Relaxed structures from a DFT study of the reaction GeH3* → GeH2* + H* (decomposition of an adsorbed fragment; the group's H moves to a surface Si atom that is three or more bonds from its site, and its Ge atom bonds to a surface Si atom that is two bonds from its site) at the two atoms of one dimer (Si-GeH3 and Si-H) on otherwise clean Si(001)-2×1, with one C atom just under the site

They can include metastable forms and reference structures, such as a clean host or a free molecule. Learned potentials proposed many of the starting structures, and made any amorphous part.

A slab (CGeH36Si111), relaxed in r2SCAN+rVV10 with the first 64 atoms held:
149
Lattice="15.3748 0 0 0 15.3748 0 0 0 25" pbc="T T F"
H 1.922 0.789 6
H 5.766 0.789 6
H 9.609 0.789 6
H 13.453 0.789 6
H 1.922 3.055 6
H 5.766 3.055 6
H 9.609 3.055 6
H 13.453 3.055 6
H 1.922 4.633 6
H 5.766 4.633 6
H 9.609 4.633 6
H 13.453 4.633 6
H 1.922 6.899 6
H 5.766 6.899 6
H 9.609 6.899 6
H 13.453 6.899 6
H 1.922 8.476 6
H 5.766 8.476 6
H 9.609 8.476 6
H 13.453 8.476 6
H 1.922 10.742 6
H 5.766 10.742 6
H 9.609 10.742 6
H 13.453 10.742 6
H 1.922 12.32 6
H 5.766 12.32 6
H 9.609 12.32 6
H 13.453 12.32 6
H 1.922 14.586 6
H 5.766 14.586 6
H 9.609 14.586 6
H 13.453 14.586 6
Si 1.922 1.922 6.968
Si 5.766 1.922 6.968
Si 9.609 1.922 6.968
Si 13.453 1.922 6.968
Si 1.922 5.766 6.968
Si 5.766 5.766 6.968
Si 9.609 5.766 6.968
Si 13.453 5.766 6.968
Si 1.922 9.609 6.968
Si 5.766 9.609 6.968
Si 9.609 9.609 6.968
Si 13.453 9.609 6.968
Si 1.922 13.453 6.968
Si 5.766 13.453 6.968
Si 9.609 13.453 6.968
Si 13.453 13.453 6.968
Si 0 1.922 8.327
Si 3.844 1.922 8.327
Si 7.687 1.922 8.327
Si 11.531 1.922 8.327
Si 0 5.766 8.327
Si 3.844 5.766 8.327
Si 7.687 5.766 8.327
Si 11.531 5.766 8.327
Si 0 9.609 8.327
Si 3.844 9.609 8.327
Si 7.687 9.609 8.327
Si 11.531 9.609 8.327
Si 0 13.453 8.327
Si 3.844 13.453 8.327
Si 7.687 13.453 8.327
Si 11.531 13.453 8.327
Si 11.571 0.002 9.698
Si 15.329 0.003 9.697
Si 7.651 3.838 9.671
Si 11.562 3.85 9.689
Si 15.335 3.845 9.682
Si 3.889 3.857 9.698
Si 3.926 7.675 9.688
Si 7.655 7.699 9.651
Si 11.588 7.677 9.687
Si 15.373 7.683 9.692
Si 3.855 11.533 9.682
Si 7.625 11.532 9.683
Si 11.539 11.532 9.692
Si 15.303 11.532 9.683
Si 3.885 15.369 9.672
Si 7.66 15.369 9.677
Si 1.933 0.003 10.935
Si 1.917 3.86 10.949
Si 1.979 7.682 10.949
Si 9.599 7.707 10.904
Si 1.884 11.534 10.937
Si 9.592 3.865 10.95
Si 9.572 11.536 10.958
Si 9.607 15.366 10.96
Si 13.449 3.834 11.131
Si 5.798 3.868 11.149
Si 5.828 7.667 11.145
Si 13.485 7.683 11.137
Si 5.734 11.53 11.131
Si 13.417 11.533 11.149
Si 5.774 15.347 11.109
Si 13.449 0.017 11.178
Si 9.517 5.809 12.249
Si 9.563 9.601 12.24
Si 1.91 1.926 12.258
Si 9.61 1.931 12.265
Si 2.039 5.771 12.299
Si 1.923 9.614 12.263
Si 1.906 13.457 12.263
Si 9.581 13.45 12.302
Si 5.717 1.9 12.474
Si 13.48 5.753 12.523
Si 5.759 9.605 12.517
Si 13.451 9.6 12.548
Si 5.751 13.445 12.548
Si 13.407 1.953 12.598
Si 6.116 5.768 12.59
Si 13.432 13.452 12.571
C 7.923 5.778 13.461
Si 7.704 1.992 13.726
Si 11.395 5.736 13.696
Si 7.777 9.52 13.745
Si 3.73 1.809 13.772
Si 0.104 2.04 13.805
Si 11.336 1.982 13.847
Si 0.157 5.65 13.793
Si 3.953 5.869 13.822
Si 3.748 9.509 13.787
Si 11.387 9.546 13.751
Si 0.112 9.708 13.803
Si 0.098 13.345 13.81
Si 7.759 13.307 13.836
Si 3.723 13.565 13.792
Si 11.398 13.559 13.834
Si 8.62 4.13 14.169
Si 0.992 0.005 14.528
Si 2.948 3.874 14.518
Si 1.022 7.676 14.52
Si 2.856 11.531 14.532
Si 10.469 11.533 14.534
Si 8.278 7.335 14.628
Si 8.665 15.368 14.558
Si 10.67 7.603 14.899
Si 10.736 3.949 15.077
Si 10.87 0.062 15.187
Si 0.718 3.85 15.248
Si 3.252 7.684 15.228
Si 8.26 11.396 15.202
Si 3.22 0.007 15.255
Si 0.632 11.525 15.261
H 11.042 7.612 16.344
Ge 7.276 6.854 16.728
H 5.781 7.178 16.712
H 7.434 5.347 16.967
H 7.939 7.606 17.875

A slab (CGeH36Si111), relaxed in r2SCAN+rVV10 with the first 64 atoms held:
149
Lattice="15.3748 0 0 0 15.3748 0 0 0 25" pbc="T T F"
H 1.922 0.789 6
H 5.766 0.789 6
H 9.609 0.789 6
H 13.453 0.789 6
H 1.922 3.055 6
H 5.766 3.055 6
H 9.609 3.055 6
H 13.453 3.055 6
H 1.922 4.633 6
H 5.766 4.633 6
H 9.609 4.633 6
H 13.453 4.633 6
H 1.922 6.899 6
H 5.766 6.899 6
H 9.609 6.899 6
H 13.453 6.899 6
H 1.922 8.476 6
H 5.766 8.476 6
H 9.609 8.476 6
H 13.453 8.476 6
H 1.922 10.742 6
H 5.766 10.742 6
H 9.609 10.742 6
H 13.453 10.742 6
H 1.922 12.32 6
H 5.766 12.32 6
H 9.609 12.32 6
H 13.453 12.32 6
H 1.922 14.586 6
H 5.766 14.586 6
H 9.609 14.586 6
H 13.453 14.586 6
Si 1.922 1.922 6.968
Si 5.766 1.922 6.968
Si 9.609 1.922 6.968
Si 13.453 1.922 6.968
Si 1.922 5.766 6.968
Si 5.766 5.766 6.968
Si 9.609 5.766 6.968
Si 13.453 5.766 6.968
Si 1.922 9.609 6.968
Si 5.766 9.609 6.968
Si 9.609 9.609 6.968
Si 13.453 9.609 6.968
Si 1.922 13.453 6.968
Si 5.766 13.453 6.968
Si 9.609 13.453 6.968
Si 13.453 13.453 6.968
Si 0 1.922 8.327
Si 3.844 1.922 8.327
Si 7.687 1.922 8.327
Si 11.531 1.922 8.327
Si 0 5.766 8.327
Si 3.844 5.766 8.327
Si 7.687 5.766 8.327
Si 11.531 5.766 8.327
Si 0 9.609 8.327
Si 3.844 9.609 8.327
Si 7.687 9.609 8.327
Si 11.531 9.609 8.327
Si 0 13.453 8.327
Si 3.844 13.453 8.327
Si 7.687 13.453 8.327
Si 11.531 13.453 8.327
Si 11.535 0.002 9.695
Si 15.294 0.001 9.688
Si 0.001 3.846 9.69
Si 7.677 3.835 9.665
Si 3.928 3.854 9.687
Si 11.598 3.853 9.689
Si 3.886 7.672 9.699
Si 7.627 7.697 9.657
Si 11.555 7.68 9.688
Si 15.328 7.685 9.685
Si 3.893 11.534 9.675
Si 7.666 11.535 9.681
Si 11.583 11.53 9.692
Si 15.339 11.529 9.693
Si 3.845 15.371 9.679
Si 7.617 15.373 9.677
Si 1.979 3.847 10.947
Si 9.625 3.868 10.935
Si 1.913 7.671 10.947
Si 9.565 7.704 10.917
Si 1.94 11.527 10.936
Si 1.877 15.37 10.939
Si 9.559 0.007 10.951
Si 9.623 11.547 10.954
Si 13.493 3.845 11.138
Si 5.833 3.858 11.141
Si 13.439 7.691 11.139
Si 5.781 11.542 11.118
Si 5.724 15.358 11.122
Si 13.407 0.01 11.165
Si 5.792 7.656 11.152
Si 13.461 11.519 11.168
Si 9.617 9.615 12.247
Si 1.913 1.918 12.262
Si 9.574 1.947 12.258
Si 2.037 5.759 12.294
Si 9.517 5.795 12.253
Si 1.922 9.603 12.258
Si 1.906 13.447 12.267
Si 9.586 13.467 12.288
Si 5.735 1.91 12.5
Si 13.476 5.766 12.532
Si 5.741 9.615 12.494
Si 5.752 13.449 12.548
Si 13.43 1.947 12.577
Si 6.115 5.75 12.591
Si 13.425 9.588 12.585
Si 13.433 13.453 12.569
C 7.926 5.743 13.463
Si 11.386 5.716 13.707
Si 7.752 9.444 13.713
Si 0.108 1.828 13.812
Si 7.728 1.905 13.758
Si 3.736 2.016 13.785
Si 11.365 2.071 13.805
Si 3.949 5.658 13.815
Si 0.161 5.867 13.797
Si 0.114 9.486 13.801
Si 11.355 9.619 13.818
Si 3.741 9.713 13.777
Si 3.725 13.333 13.797
Si 11.396 13.359 13.827
Si 0.096 13.555 13.811
Si 7.771 13.553 13.818
Si 8.567 4.077 14.206
Si 10.506 0.029 14.537
Si 1.038 3.848 14.539
Si 2.946 7.651 14.52
Si 0.992 11.521 14.531
Si 2.85 15.366 14.532
Si 8.311 7.289 14.629
Si 8.656 11.47 14.552
Si 10.703 7.605 14.903
Si 10.71 3.955 15.136
Si 8.283 0.07 15.22
Si 3.279 3.844 15.236
Si 0.713 7.674 15.248
Si 10.865 11.492 15.207
Si 0.627 0.002 15.261
Si 3.219 11.516 15.257
H 11.035 7.567 16.358
H 5.635 7.272 16.45
Ge 7.115 6.935 16.653
H 7.212 5.452 17.021
H 7.654 7.78 17.801

A slab (CGeH36Si111), relaxed in r2SCAN+rVV10 with the first 64 atoms held:
149
Lattice="15.3748 0 0 0 15.3748 0 0 0 25" pbc="T T F"
H 1.922 0.789 6
H 5.766 0.789 6
H 9.609 0.789 6
H 13.453 0.789 6
H 1.922 3.055 6
H 5.766 3.055 6
H 9.609 3.055 6
H 13.453 3.055 6
H 1.922 4.633 6
H 5.766 4.633 6
H 9.609 4.633 6
H 13.453 4.633 6
H 1.922 6.899 6
H 5.766 6.899 6
H 9.609 6.899 6
H 13.453 6.899 6
H 1.922 8.476 6
H 5.766 8.476 6
H 9.609 8.476 6
H 13.453 8.476 6
H 1.922 10.742 6
H 5.766 10.742 6
H 9.609 10.742 6
H 13.453 10.742 6
H 1.922 12.32 6
H 5.766 12.32 6
H 9.609 12.32 6
H 13.453 12.32 6
H 1.922 14.586 6
H 5.766 14.586 6
H 9.609 14.586 6
H 13.453 14.586 6
Si 1.922 1.922 6.968
Si 5.766 1.922 6.968
Si 9.609 1.922 6.968
Si 13.453 1.922 6.968
Si 1.922 5.766 6.968
Si 5.766 5.766 6.968
Si 9.609 5.766 6.968
Si 13.453 5.766 6.968
Si 1.922 9.609 6.968
Si 5.766 9.609 6.968
Si 9.609 9.609 6.968
Si 13.453 9.609 6.968
Si 1.922 13.453 6.968
Si 5.766 13.453 6.968
Si 9.609 13.453 6.968
Si 13.453 13.453 6.968
Si 0 1.922 8.327
Si 3.844 1.922 8.327
Si 7.687 1.922 8.327
Si 11.531 1.922 8.327
Si 0 5.766 8.327
Si 3.844 5.766 8.327
Si 7.687 5.766 8.327
Si 11.531 5.766 8.327
Si 0 9.609 8.327
Si 3.844 9.609 8.327
Si 7.687 9.609 8.327
Si 11.531 9.609 8.327
Si 0 13.453 8.327
Si 3.844 13.453 8.327
Si 7.687 13.453 8.327
Si 11.531 13.453 8.327
Si 11.535 0.002 9.694
Si 15.294 0.002 9.688
Si 0.001 3.847 9.69
Si 7.677 3.835 9.665
Si 3.929 3.854 9.686
Si 11.597 3.853 9.689
Si 3.885 7.673 9.699
Si 7.626 7.697 9.657
Si 11.555 7.68 9.688
Si 15.328 7.685 9.684
Si 3.892 11.534 9.675
Si 7.666 11.535 9.681
Si 11.583 11.53 9.692
Si 15.34 11.529 9.693
Si 3.845 15.371 9.68
Si 7.617 15.373 9.678
Si 1.98 3.845 10.946
Si 9.624 3.868 10.934
Si 1.912 7.671 10.947
Si 9.564 7.703 10.917
Si 1.94 11.526 10.938
Si 1.877 15.369 10.939
Si 9.56 0.008 10.95
Si 9.623 11.546 10.954
Si 13.493 3.845 11.138
Si 5.832 3.858 11.141
Si 13.439 7.69 11.138
Si 5.781 11.542 11.118
Si 5.723 15.358 11.123
Si 13.408 0.01 11.164
Si 5.79 7.656 11.153
Si 13.462 11.52 11.167
Si 9.615 9.614 12.247
Si 1.914 1.917 12.264
Si 9.574 1.947 12.256
Si 2.037 5.758 12.292
Si 9.515 5.794 12.253
Si 1.916 9.602 12.261
Si 1.906 13.446 12.267
Si 9.588 13.467 12.287
Si 5.733 1.911 12.5
Si 13.475 5.766 12.531
Si 5.739 9.616 12.495
Si 5.753 13.449 12.549
Si 13.431 1.946 12.577
Si 6.113 5.75 12.591
Si 13.424 9.587 12.583
Si 13.435 13.454 12.568
C 7.925 5.742 13.462
Si 11.385 5.715 13.706
Si 7.751 9.443 13.714
Si 0.109 1.827 13.813
Si 7.728 1.905 13.756
Si 3.736 2.02 13.789
Si 11.364 2.069 13.804
Si 3.946 5.659 13.815
Si 0.161 5.866 13.794
Si 0.109 9.488 13.806
Si 11.355 9.614 13.814
Si 3.738 9.716 13.778
Si 3.724 13.337 13.797
Si 11.4 13.361 13.824
Si 0.097 13.557 13.812
Si 7.773 13.55 13.817
Si 8.564 4.076 14.208
Si 10.506 0.027 14.537
Si 1.039 3.848 14.537
Si 2.942 7.654 14.517
Si 0.988 11.523 14.534
Si 2.849 15.37 14.534
Si 8.309 7.288 14.629
Si 8.661 11.468 14.553
Si 10.702 7.603 14.902
Si 10.709 3.954 15.132
Si 8.282 0.069 15.217
Si 3.28 3.848 15.243
Si 0.71 7.673 15.248
Si 10.874 11.489 15.199
Si 0.626 0.003 15.267
Si 3.217 11.519 15.257
H 11.035 7.567 16.356
H 5.643 7.318 16.47
Ge 7.113 6.929 16.652
H 7.164 5.434 16.984
H 7.687 7.726 17.816

A slab (CGeH36Si111), relaxed in r2SCAN+rVV10 with the first 64 atoms held:
149
Lattice="15.3748 0 0 0 15.3748 0 0 0 25" pbc="T T F"
H 1.922 0.789 6
H 5.766 0.789 6
H 9.609 0.789 6
H 13.453 0.789 6
H 1.922 3.055 6
H 5.766 3.055 6
H 9.609 3.055 6
H 13.453 3.055 6
H 1.922 4.633 6
H 5.766 4.633 6
H 9.609 4.633 6
H 13.453 4.633 6
H 1.922 6.899 6
H 5.766 6.899 6
H 9.609 6.899 6
H 13.453 6.899 6
H 1.922 8.476 6
H 5.766 8.476 6
H 9.609 8.476 6
H 13.453 8.476 6
H 1.922 10.742 6
H 5.766 10.742 6
H 9.609 10.742 6
H 13.453 10.742 6
H 1.922 12.32 6
H 5.766 12.32 6
H 9.609 12.32 6
H 13.453 12.32 6
H 1.922 14.586 6
H 5.766 14.586 6
H 9.609 14.586 6
H 13.453 14.586 6
Si 1.922 1.922 6.968
Si 5.766 1.922 6.968
Si 9.609 1.922 6.968
Si 13.453 1.922 6.968
Si 1.922 5.766 6.968
Si 5.766 5.766 6.968
Si 9.609 5.766 6.968
Si 13.453 5.766 6.968
Si 1.922 9.609 6.968
Si 5.766 9.609 6.968
Si 9.609 9.609 6.968
Si 13.453 9.609 6.968
Si 1.922 13.453 6.968
Si 5.766 13.453 6.968
Si 9.609 13.453 6.968
Si 13.453 13.453 6.968
Si 0 1.922 8.327
Si 3.844 1.922 8.327
Si 7.687 1.922 8.327
Si 11.531 1.922 8.327
Si 0 5.766 8.327
Si 3.844 5.766 8.327
Si 7.687 5.766 8.327
Si 11.531 5.766 8.327
Si 0 9.609 8.327
Si 3.844 9.609 8.327
Si 7.687 9.609 8.327
Si 11.531 9.609 8.327
Si 0 13.453 8.327
Si 3.844 13.453 8.327
Si 7.687 13.453 8.327
Si 11.531 13.453 8.327
Si 7.648 0.001 9.696
Si 11.522 0.005 9.711
Si 15.302 0.001 9.684
Si 0.002 3.845 9.687
Si 7.672 3.834 9.656
Si 3.923 3.853 9.679
Si 11.587 3.85 9.686
Si 3.888 7.678 9.689
Si 7.647 7.696 9.659
Si 11.558 7.683 9.685
Si 15.343 7.687 9.672
Si 3.889 11.532 9.674
Si 7.663 11.531 9.682
Si 11.559 11.525 9.702
Si 15.334 11.529 9.692
Si 3.862 15.373 9.684
Si 1.979 3.848 10.945
Si 9.613 3.85 10.928
Si 1.92 7.675 10.943
Si 9.588 7.694 10.94
Si 1.935 11.529 10.936
Si 1.887 15.37 10.934
Si 9.573 0.003 11.031
Si 9.599 11.518 10.982
Si 13.489 3.842 11.125
Si 5.822 3.862 11.125
Si 5.788 7.68 11.129
Si 13.458 7.701 11.107
Si 5.775 11.537 11.117
Si 5.747 15.365 11.132
Si 13.416 0.001 11.154
Si 13.451 11.52 11.16
Si 9.451 5.761 12.225
Si 1.921 1.917 12.257
Si 9.555 1.976 12.316
Si 2.045 5.763 12.288
Si 1.914 9.604 12.256
Si 9.558 9.588 12.29
Si 1.906 13.449 12.264
Si 9.577 13.429 12.335
Si 5.735 1.927 12.505
Si 6.106 5.774 12.534
Si 13.517 5.78 12.486
Si 5.747 9.614 12.505
Si 5.747 13.445 12.543
Si 13.469 1.941 12.559
Si 13.432 9.582 12.563
Si 13.441 13.448 12.565
C 7.898 5.783 13.358
Si 11.425 5.8 13.618
Si 0.126 1.823 13.812
Si 3.738 2.024 13.784
Si 11.426 1.976 13.803
Si 7.707 2.08 13.789
Si 3.962 5.671 13.8
Si 0.172 5.875 13.789
Si 0.107 9.484 13.8
Si 7.729 9.474 13.779
Si 11.367 9.579 13.778
Si 3.738 9.717 13.768
Si 3.723 13.336 13.791
Si 7.753 13.41 13.818
Si 11.413 13.355 13.821
Si 0.098 13.558 13.808
Si 1.043 3.853 14.528
Si 2.946 7.657 14.513
Si 0.983 11.521 14.528
Si 2.859 15.371 14.532
Si 8.22 4.302 14.617
Si 8.249 7.271 14.606
Si 10.666 -0.001 14.746
Si 10.605 3.96 14.688
Si 8.421 0.072 14.787
Si 10.645 7.597 14.879
Si 8.384 11.421 15.017
Si 10.768 11.456 15.022
Si 3.282 3.859 15.225
Si 0.712 7.676 15.249
Si 3.209 11.518 15.246
Si 0.635 0 15.264
H 11.005 7.522 16.326
Ge 7.499 5.801 16.37
H 7.829 11.44 16.401
H 5.974 5.775 16.539
H 8.158 5.795 17.747

A slab (CGeH36Si111, net moment 2 μB), relaxed in r2SCAN+rVV10 with the first 64 atoms held:
149
Lattice="15.3748 0 0 0 15.3748 0 0 0 25" pbc="T T F"
H 1.922 0.789 6
H 5.766 0.789 6
H 9.609 0.789 6
H 13.453 0.789 6
H 1.922 3.055 6
H 5.766 3.055 6
H 9.609 3.055 6
H 13.453 3.055 6
H 1.922 4.633 6
H 5.766 4.633 6
H 9.609 4.633 6
H 13.453 4.633 6
H 1.922 6.899 6
H 5.766 6.899 6
H 9.609 6.899 6
H 13.453 6.899 6
H 1.922 8.476 6
H 5.766 8.476 6
H 9.609 8.476 6
H 13.453 8.476 6
H 1.922 10.742 6
H 5.766 10.742 6
H 9.609 10.742 6
H 13.453 10.742 6
H 1.922 12.32 6
H 5.766 12.32 6
H 9.609 12.32 6
H 13.453 12.32 6
H 1.922 14.586 6
H 5.766 14.586 6
H 9.609 14.586 6
H 13.453 14.586 6
Si 1.922 1.922 6.968
Si 5.766 1.922 6.968
Si 9.609 1.922 6.968
Si 13.453 1.922 6.968
Si 1.922 5.766 6.968
Si 5.766 5.766 6.968
Si 9.609 5.766 6.968
Si 13.453 5.766 6.968
Si 1.922 9.609 6.968
Si 5.766 9.609 6.968
Si 9.609 9.609 6.968
Si 13.453 9.609 6.968
Si 1.922 13.453 6.968
Si 5.766 13.453 6.968
Si 9.609 13.453 6.968
Si 13.453 13.453 6.968
Si 0 1.922 8.327
Si 3.844 1.922 8.327
Si 7.687 1.922 8.327
Si 11.531 1.922 8.327
Si 0 5.766 8.327
Si 3.844 5.766 8.327
Si 7.687 5.766 8.327
Si 11.531 5.766 8.327
Si 0 9.609 8.327
Si 3.844 9.609 8.327
Si 7.687 9.609 8.327
Si 11.531 9.609 8.327
Si 0 13.453 8.327
Si 3.844 13.453 8.327
Si 7.687 13.453 8.327
Si 11.531 13.453 8.327
Si 7.643 -0.001 9.696
Si 11.53 0.003 9.706
Si 15.302 0.001 9.685
Si -0.001 3.846 9.69
Si 7.67 3.834 9.654
Si 11.587 3.849 9.687
Si 3.922 3.854 9.681
Si 3.888 7.677 9.692
Si 7.646 7.699 9.663
Si 11.561 7.684 9.682
Si 15.34 7.686 9.675
Si 3.886 11.532 9.673
Si 7.657 11.532 9.677
Si 11.56 11.526 9.701
Si 15.333 11.53 9.692
Si 3.86 15.373 9.685
Si 1.978 3.849 10.946
Si 9.61 3.849 10.923
Si 1.918 7.672 10.944
Si 9.591 7.692 10.932
Si 1.934 11.528 10.935
Si 1.886 15.371 10.936
Si 9.576 0.005 11.011
Si 9.594 11.525 10.971
Si 13.487 3.842 11.132
Si 5.822 3.861 11.126
Si 5.789 7.674 11.135
Si 13.454 7.692 11.113
Si 5.771 11.537 11.113
Si 5.744 15.367 11.135
Si 13.417 0.009 11.155
Si 13.45 11.52 11.161
Si 9.464 5.764 12.224
Si 1.917 1.919 12.26
Si 9.564 1.968 12.297
Si 2.041 5.762 12.293
Si 1.913 9.604 12.255
Si 9.557 9.592 12.275
Si 1.906 13.449 12.264
Si 9.58 13.436 12.315
Si 5.74 1.93 12.51
Si 6.116 5.767 12.543
Si 13.494 5.775 12.505
Si 5.741 9.616 12.502
Si 5.744 13.443 12.539
Si 13.447 1.942 12.569
Si 13.435 9.58 12.562
Si 13.443 13.454 12.561
C 7.913 5.777 13.363
Si 11.397 5.763 13.644
Si 0.116 1.826 13.811
Si 3.738 2.026 13.784
Si 11.389 1.988 13.802
Si 7.723 2.087 13.785
Si 3.964 5.667 13.803
Si 0.163 5.872 13.79
Si 0.108 9.483 13.801
Si 7.728 9.479 13.771
Si 11.366 9.553 13.776
Si 3.734 9.715 13.768
Si 3.723 13.334 13.792
Si 7.756 13.416 13.809
Si 11.409 13.412 13.813
Si 0.098 13.56 13.809
Si 1.038 3.853 14.531
Si 2.944 7.652 14.51
Si 0.982 11.522 14.527
Si 2.86 15.372 14.529
Si 8.251 4.299 14.634
Si 8.249 7.268 14.619
Si 10.708 0.019 14.843
Si 8.41 0.075 14.85
Si 10.643 3.953 14.868
Si 10.647 7.586 14.884
Si 8.354 11.431 15.015
Si 10.754 11.472 14.968
Si 3.278 3.858 15.227
Si 0.712 7.673 15.25
Si 3.208 11.516 15.248
Si 0.638 0.003 15.261
H 11.014 7.541 16.33
Ge 7.463 5.791 16.364
H 7.833 11.447 16.412
H 5.934 5.783 16.497
H 8.087 5.8 17.758

A slab (CGeH36Si111), relaxed in r2SCAN+rVV10 with the first 64 atoms held:
149
Lattice="15.3748 0 0 0 15.3748 0 0 0 25" pbc="T T F"
H 1.922 0.789 6
H 5.766 0.789 6
H 9.609 0.789 6
H 13.453 0.789 6
H 1.922 3.055 6
H 5.766 3.055 6
H 9.609 3.055 6
H 13.453 3.055 6
H 1.922 4.633 6
H 5.766 4.633 6
H 9.609 4.633 6
H 13.453 4.633 6
H 1.922 6.899 6
H 5.766 6.899 6
H 9.609 6.899 6
H 13.453 6.899 6
H 1.922 8.476 6
H 5.766 8.476 6
H 9.609 8.476 6
H 13.453 8.476 6
H 1.922 10.742 6
H 5.766 10.742 6
H 9.609 10.742 6
H 13.453 10.742 6
H 1.922 12.32 6
H 5.766 12.32 6
H 9.609 12.32 6
H 13.453 12.32 6
H 1.922 14.586 6
H 5.766 14.586 6
H 9.609 14.586 6
H 13.453 14.586 6
Si 1.922 1.922 6.968
Si 5.766 1.922 6.968
Si 9.609 1.922 6.968
Si 13.453 1.922 6.968
Si 1.922 5.766 6.968
Si 5.766 5.766 6.968
Si 9.609 5.766 6.968
Si 13.453 5.766 6.968
Si 1.922 9.609 6.968
Si 5.766 9.609 6.968
Si 9.609 9.609 6.968
Si 13.453 9.609 6.968
Si 1.922 13.453 6.968
Si 5.766 13.453 6.968
Si 9.609 13.453 6.968
Si 13.453 13.453 6.968
Si 0 1.922 8.327
Si 3.844 1.922 8.327
Si 7.687 1.922 8.327
Si 11.531 1.922 8.327
Si 0 5.766 8.327
Si 3.844 5.766 8.327
Si 7.687 5.766 8.327
Si 11.531 5.766 8.327
Si 0 9.609 8.327
Si 3.844 9.609 8.327
Si 7.687 9.609 8.327
Si 11.531 9.609 8.327
Si 0 13.453 8.327
Si 3.844 13.453 8.327
Si 7.687 13.453 8.327
Si 11.531 13.453 8.327
Si 7.628 0.005 9.687
Si 11.543 0.006 9.7
Si 0.011 3.845 9.685
Si 7.647 3.832 9.652
Si 3.908 3.852 9.683
Si 11.596 3.851 9.683
Si 3.875 7.679 9.692
Si 7.633 7.691 9.668
Si 11.567 7.683 9.687
Si 15.35 7.689 9.676
Si 3.879 11.533 9.682
Si 7.653 11.533 9.689
Si 11.571 11.526 9.705
Si 15.341 11.529 9.699
Si 3.857 15.373 9.675
Si 15.315 15.373 9.679
Si 9.605 3.849 10.896
Si 9.589 7.689 10.931
Si 1.895 15.366 10.933
Si 9.575 0.01 10.978
Si 1.971 3.859 10.965
Si 1.916 7.676 10.961
Si 1.931 11.513 10.96
Si 9.604 11.524 10.974
Si 13.497 3.847 11.119
Si 5.805 3.864 11.132
Si 5.774 7.679 11.137
Si 13.463 7.711 11.114
Si 5.768 11.536 11.131
Si 5.733 15.368 11.127
Si 13.429 15.368 11.147
Si 13.456 11.515 11.172
Si 9.419 5.742 12.221
Si 1.921 1.911 12.251
Si 9.526 1.98 12.274
Si 2.066 5.764 12.303
Si 1.922 9.597 12.285
Si 9.574 9.587 12.291
Si 1.902 13.452 12.262
Si 9.575 13.453 12.309
Si 5.722 1.922 12.505
Si 13.51 1.934 12.536
Si 6.05 5.773 12.55
Si 13.562 5.783 12.481
Si 5.689 9.613 12.52
Si 5.729 13.456 12.543
Si 13.444 9.584 12.592
Si 13.455 13.452 12.572
C 7.868 5.763 13.356
Si 11.466 5.82 13.61
Si 0.148 1.826 13.818
Si 11.45 1.926 13.753
Si 3.73 2.023 13.787
Si 7.709 2.003 13.782
Si 3.913 5.75 13.81
Si 0.196 5.905 13.813
Si 7.687 9.433 13.767
Si 0.116 9.471 13.832
Si 3.692 9.638 13.805
Si 11.358 9.589 13.81
Si 3.712 13.342 13.8
Si 11.41 13.342 13.826
Si 0.113 13.558 13.818
Si 7.743 13.56 13.818
Si 2.847 -0.001 14.537
Si 1.05 3.875 14.518
Si 10.544 3.933 14.467
Si 0.988 11.51 14.528
Si 10.44 15.351 14.536
Si 8.153 4.259 14.593
Si 8.247 7.234 14.617
Si 8.61 11.468 14.562
Si 10.635 7.588 14.884
Si 3.163 7.672 14.998
Si 8.238 0.105 15.189
Si 3.282 3.882 15.18
Si 3.211 11.505 15.213
Si 10.827 11.471 15.159
Si 0.625 0.003 15.28
Si 0.724 7.681 15.296
H 11.004 7.47 16.325
Ge 7.518 5.758 16.387
H 3.801 7.715 16.35
H 6.003 5.727 16.605
H 8.238 5.736 17.733
